Relaxed crystal structures

OsAl31 (Pm-3m), relaxed in r2SCAN:
{"group": "Pm-3m", "cell": {"a": 7.959}, "sites": [["Os", "1a", 0, 0, 0], ["Al", "1b", 0.5, 0.5, 0.5], ["Al", "3c", 0, 0.5, 0.5], ["Al", "3d", 0.5, 0, 0], ["Al", "12i", 0, 0.2439, 0.2439], ["Al", "12j", 0.5, 0.2483, 0.2483]]}

MnAl31 (Pm-3m), relaxed in r2SCAN:
{"group": "Pm-3m", "cell": {"a": 7.987}, "sites": [["Mn", "1a", 0, 0, 0], ["Al", "1b", 0.5, 0.5, 0.5], ["Al", "3c", 0, 0.5, 0.5], ["Al", "3d", 0.5, 0, 0], ["Al", "12i", 0, 0.2474, 0.2474], ["Al", "12j", 0.5, 0.2494, 0.2494]]}

CoAl31 (Pm-3m), relaxed in r2SCAN:
{"group": "Pm-3m", "cell": {"a": 7.945}, "sites": [["Co", "1a", 0, 0, 0], ["Al", "1b", 0.5, 0.5, 0.5], ["Al", "3c", 0, 0.5, 0.5], ["Al", "3d", 0.5, 0, 0], ["Al", "12i", 0, 0.2429, 0.2429], ["Al", "12j", 0.5, 0.2484, 0.2484]]}

Al31Bi (Pm-3m), relaxed in r2SCAN:
{"group": "Pm-3m", "cell": {"a": 8.102}, "sites": [["Al", "1a", 0, 0, 0], ["Al", "3c", 0, 0.5, 0.5], ["Al", "3d", 0.5, 0, 0], ["Al", "12i", 0, 0.2475, 0.2475], ["Al", "12j", 0.5, 0.2391, 0.2391], ["Bi", "1b", 0.5, 0.5, 0.5]]}

Al31Sn (Pm-3m), relaxed in r2SCAN:
{"group": "Pm-3m", "cell": {"a": 8.067}, "sites": [["Al", "1a", 0, 0, 0], ["Al", "3c", 0, 0.5, 0.5], ["Al", "3d", 0.5, 0, 0], ["Al", "12i", 0, 0.2485, 0.2485], ["Al", "12j", 0.5, 0.2432, 0.2432], ["Sn", "1b", 0.5, 0.5, 0.5]]}

AuAl31 (Pm-3m), relaxed in r2SCAN:
{"group": "Pm-3m", "cell": {"a": 8.009}, "sites": [["Au", "1a", 0, 0, 0], ["Al", "1b", 0.5, 0.5, 0.5], ["Al", "3c", 0, 0.5, 0.5], ["Al", "3d", 0.5, 0, 0], ["Al", "12i", 0, 0.2515, 0.2515], ["Al", "12j", 0.5, 0.2498, 0.2498]]}

Al31Si (Pm-3m), relaxed in r2SCAN:
{"group": "Pm-3m", "cell": {"a": 7.987}, "sites": [["Al", "1a", 0, 0, 0], ["Al", "3c", 0, 0.5, 0.5], ["Al", "3d", 0.5, 0, 0], ["Al", "12i", 0, 0.2503, 0.2503], ["Al", "12j", 0.5, 0.2512, 0.2512], ["Si", "1b", 0.5, 0.5, 0.5]]}

LiAl31 (Pm-3m), relaxed in r2SCAN:
{"group": "Pm-3m", "cell": {"a": 8.01}, "sites": [["Li", "1a", 0, 0, 0], ["Al", "1b", 0.5, 0.5, 0.5], ["Al", "3c", 0, 0.5, 0.5], ["Al", "3d", 0.5, 0, 0], ["Al", "12i", 0, 0.2495, 0.2495], ["Al", "12j", 0.5, 0.2505, 0.2505]]}

WAl31 (Pm-3m), relaxed in r2SCAN:
{"group": "Pm-3m", "cell": {"a": 7.985}, "sites": [["W", "1a", 0, 0, 0], ["Al", "1b", 0.5, 0.5, 0.5], ["Al", "3c", 0, 0.5, 0.5], ["Al", "3d", 0.5, 0, 0], ["Al", "12i", 0, 0.2451, 0.2451], ["Al", "12j", 0.5, 0.2476, 0.2476]]}
